Relaxed crystal structures

Co2MnPb (Fm-3m), relaxed in r2SCAN:
{"group": "Fm-3m", "cell": {"a": 6.079}, "sites": [["Co", "8c", 0.25, 0.25, 0.25], ["Mn", "4a", 0, 0, 0], ["Pb", "4b", 0.5, 0.5, 0.5]]}
